Relaxed crystal structures

Sc2TiB4S (P-6m2), relaxed in r2SCAN:
{"group": "P-6m2", "cell": {"a": 3.171, "c": 10.2}, "sites": [["Ti", "1a", 0, 0, 0], ["Sc", "2g", 0, 0, 0.3239], ["B", "2h", "1/3", "2/3", 0.1545], ["B", "2i", "2/3", "1/3", 0.1583], ["S", "1d", "1/3", "2/3", 0.5]]}

Sc3BeB3S (P3m1), relaxed in r2SCAN:
{"group": "P3m1", "cell": {"a": 3.349, "c": 10.301}, "sites": [["Sc", "1a", 0, 0, 0], ["Sc", "1a", 0, 0, 0.3319], ["Sc", "1a", 0, 0, 0.6711], ["Be", "1b", "1/3", "2/3", 0.1662], ["B", "1c", "2/3", "1/3", 0.1776], ["B", "1b", "1/3", "2/3", 0.8392], ["B", "1c", "2/3", "1/3", 0.8262], ["S", "1b", "1/3", "2/3", 0.5019]]}

Sc4SiB4S (P-6m2), relaxed in r2SCAN:
{"group": "P-6m2", "cell": {"a": 3.229, "c": 14.644}, "sites": [["Si", "1c", "1/3", "2/3", 0], ["Sc", "2g", 0, 0, 0.1452], ["Sc", "2g", 0, 0, 0.3786], ["B", "2h", "1/3", "2/3", 0.2615], ["B", "2i", "2/3", "1/3", 0.2636], ["S", "1d", "1/3", "2/3", 0.5]]}

Sc7B10S2 (P-6m2), relaxed in r2SCAN:
{"group": "P-6m2", "cell": {"a": 3.214, "c": 24.454}, "sites": [["Sc", "1a", 0, 0, 0], ["Sc", "2g", 0, 0, 0.1411], ["Sc", "2g", 0, 0, 0.2872], ["Sc", "2g", 0, 0, 0.4286], ["B", "2h", "1/3", "2/3", 0.0712], ["B", "2i", "2/3", "1/3", 0.0732], ["B", "2h", "1/3", "2/3", 0.3569], ["B", "2i", "2/3", "1/3", 0.3555], ["B", "1d", "1/3", "2/3", 0.5], ["B", "1f", "2/3", "1/3", 0.5], ["S", "2h", "1/3", "2/3", 0.2142]]}

Sc6AlB10S2 (P-6m2), relaxed in r2SCAN:
{"group": "P-6m2", "cell": {"a": 3.187, "c": 24.23}, "sites": [["Al", "1a", 0, 0, 0], ["Sc", "2g", 0, 0, 0.137], ["Sc", "2g", 0, 0, 0.2848], ["Sc", "2g", 0, 0, 0.4277], ["B", "2h", "1/3", "2/3", 0.0654], ["B", "2i", "2/3", "1/3", 0.0674], ["B", "2h", "1/3", "2/3", 0.3551], ["B", "2i", "2/3", "1/3", 0.3538], ["B", "1d", "1/3", "2/3", 0.5], ["B", "1f", "2/3", "1/3", 0.5], ["S", "2h", "1/3", "2/3", 0.2103]]}

Sc7B10S2 (P-31m), relaxed in r2SCAN:
{"group": "P-31m", "cell": {"a": 6.261, "c": 27.487}, "sites": [["S", "2c", "1/3", "2/3", 0], ["Sc", "6k", 0.3438, 0, 0.0527], ["S", "6k", 0.6818, 0, 0.1102], ["Sc", "6k", 0.4162, 0, 0.1777], ["B", "4h", "1/3", "2/3", 0.2391], ["B", "12l", 0.1695, 0.331, 0.2455], ["Sc", "2e", 0, 0, 0.3076], ["Sc", "6k", 0.4997, 0, 0.3066], ["B", "4h", "1/3", "2/3", 0.3721], ["B", "12l", 0.167, 0.3335, 0.3716], ["Sc", "2e", 0, 0, 0.4365], ["Sc", "6k", 0.4998, 0, 0.4354], ["B", "2d", "1/3", "2/3", 0.5], ["B", "6j", 0.1671, 0.8329, 0.5]]}
